Relaxed crystal structures

CuScO2 (P63/mmc), relaxed in HSEsol:
{"group": "P6_3/mmc", "cell": {"a": 3.197, "c": 11.255}, "sites": [["Cu", "2c", "1/3", "2/3", 0.25], ["Sc", "2a", 0, 0, 0], ["O", "4f", "1/3", "2/3", 0.0891]]}
